Relaxed structures: Ni(111) on ZrO2(100) (polar orthorhombic hafnia structure)

The metal film is strained to fit the substrate, and the learned potential PET-MAD placed it. DFT then relaxed the substrate's upper half and the film's two nearest planes, with the rest of the film rigid.

The substrate's slab alone (48 O and 24 Zr atoms), relaxed in r2SCAN+rVV10:
72
Lattice="5.0613 5.0843 0 -10.1227 5.0843 0 0 0 28.609" pbc="T T F"
O 0.03 1.287 5.5
O -5.031 6.371 5.5
O 0.03 6.371 5.5
O -7.622 4.002 5.714
O -2.561 4.002 5.714
O 2.5 4.002 5.714
Zr -3.847 2.564 6.45
Zr 1.214 2.564 6.45
Zr -3.847 7.648 6.45
Zr -6.284 5.182 6.616
Zr -1.223 5.182 6.616
Zr 3.838 5.182 6.616
O -2.308 1.661 7.29
O -7.37 6.746 7.29
O -2.308 6.746 7.29
O -4.948 3.856 7.591
O 0.113 3.856 7.591
O -4.948 8.941 7.591
O 0.116 1.322 8.09
O -4.946 6.407 8.09
O 0.116 6.407 8.09
O -7.329 4.3 8.458
O -2.267 4.3 8.458
O 2.794 4.3 8.458
Zr -1.218 2.582 9.055
Zr -6.279 7.666 9.055
Zr -1.218 7.666 9.055
Zr -8.959 5.119 9.337
Zr -3.897 5.119 9.337
Zr 1.164 5.119 9.337
O -2.885 1.831 9.902
O -7.946 6.916 9.902
O -2.885 6.916 9.902
O -5.255 3.813 10.425
O -0.193 3.814 10.425
O -5.254 8.898 10.425
O -0.193 1.271 10.615
O -5.255 6.356 10.615
O -0.193 6.356 10.615
O -7.93 4.337 11.105
O -2.868 4.337 11.105
O 2.193 4.337 11.105
Zr -3.896 2.571 11.699
Zr 1.165 2.571 11.699
Zr -3.896 7.655 11.699
Zr -6.282 5.112 11.976
Zr -1.221 5.113 11.976
Zr 3.84 5.113 11.976
O -2.277 1.733 12.58
O -7.338 6.817 12.58
O -2.277 6.817 12.58
O -4.945 3.861 12.944
O 0.116 3.861 12.944
O -4.945 8.946 12.944
O 0.109 1.308 13.447
O -4.953 6.393 13.447
O 0.109 6.393 13.447
O -7.377 4.185 13.733
O -2.315 4.185 13.733
O 2.746 4.185 13.733
Zr -1.225 2.631 14.419
Zr -6.286 7.715 14.419
Zr -1.225 7.715 14.419
Zr -8.909 5.098 14.579
Zr -3.847 5.098 14.579
Zr 1.214 5.098 14.579
O -2.559 1.448 15.32
O -7.62 6.532 15.32
O -2.559 6.532 15.32
O -5.034 3.823 15.531
O 0.027 3.823 15.531
O -5.034 8.908 15.531

The strained film alone (60 Ni atoms), relaxed in r2SCAN+rVV10:
60
Lattice="5.0613 5.0843 0 -10.1227 5.0843 0 0 0 28.609" pbc="T T F"
Ni 1.285 1.85 17.746
Ni -1.077 2.528 17.746
Ni -3.439 3.206 17.746
Ni 2.972 3.545 17.746
Ni -5.801 3.884 17.746
Ni 0.61 4.223 17.746
Ni -8.163 4.562 17.746
Ni -1.752 4.901 17.746
Ni 4.659 5.24 17.746
Ni -4.114 5.579 17.746
Ni 2.297 5.918 17.746
Ni -6.476 6.257 17.746
Ni -0.065 6.596 17.746
Ni -2.427 7.274 17.746
Ni -4.789 7.951 17.746
Ni -0.087 1.531 19.736
Ni -2.449 2.209 19.736
Ni -4.811 2.887 19.736
Ni 1.6 3.225 19.736
Ni -0.762 3.903 19.736
Ni -3.124 4.581 19.736
Ni 3.287 4.92 19.736
Ni -5.486 5.259 19.736
Ni 0.925 5.598 19.736
Ni -7.848 5.937 19.736
Ni -1.437 6.276 19.736
Ni -3.799 6.954 19.736
Ni -6.161 7.632 19.736
Ni -2.112 8.649 19.736
Ni -4.474 9.327 19.736
Ni -1.459 1.213 21.736
Ni 0.228 2.908 21.736
Ni -2.134 3.586 21.736
Ni -4.496 4.264 21.736
Ni 1.915 4.603 21.736
Ni -6.858 4.942 21.736
Ni -0.447 5.281 21.736
Ni -9.22 5.62 21.736
Ni -2.809 5.959 21.736
Ni -5.171 6.637 21.736
Ni 1.24 6.976 21.736
Ni -7.533 7.314 21.736
Ni -1.122 7.654 21.736
Ni -3.484 8.331 21.736
Ni -5.846 9.009 21.736
Ni 1.24 1.891 23.737
Ni -1.122 2.569 23.737
Ni -3.484 3.247 23.737
Ni 2.927 3.586 23.737
Ni -5.846 3.925 23.737
Ni 0.565 4.264 23.737
Ni -8.208 4.603 23.737
Ni -1.797 4.942 23.737
Ni 4.614 5.281 23.737
Ni -4.159 5.62 23.737
Ni 2.252 5.959 23.737
Ni -6.521 6.298 23.737
Ni -0.11 6.637 23.737
Ni -2.471 7.314 23.737
Ni -4.833 7.992 23.737
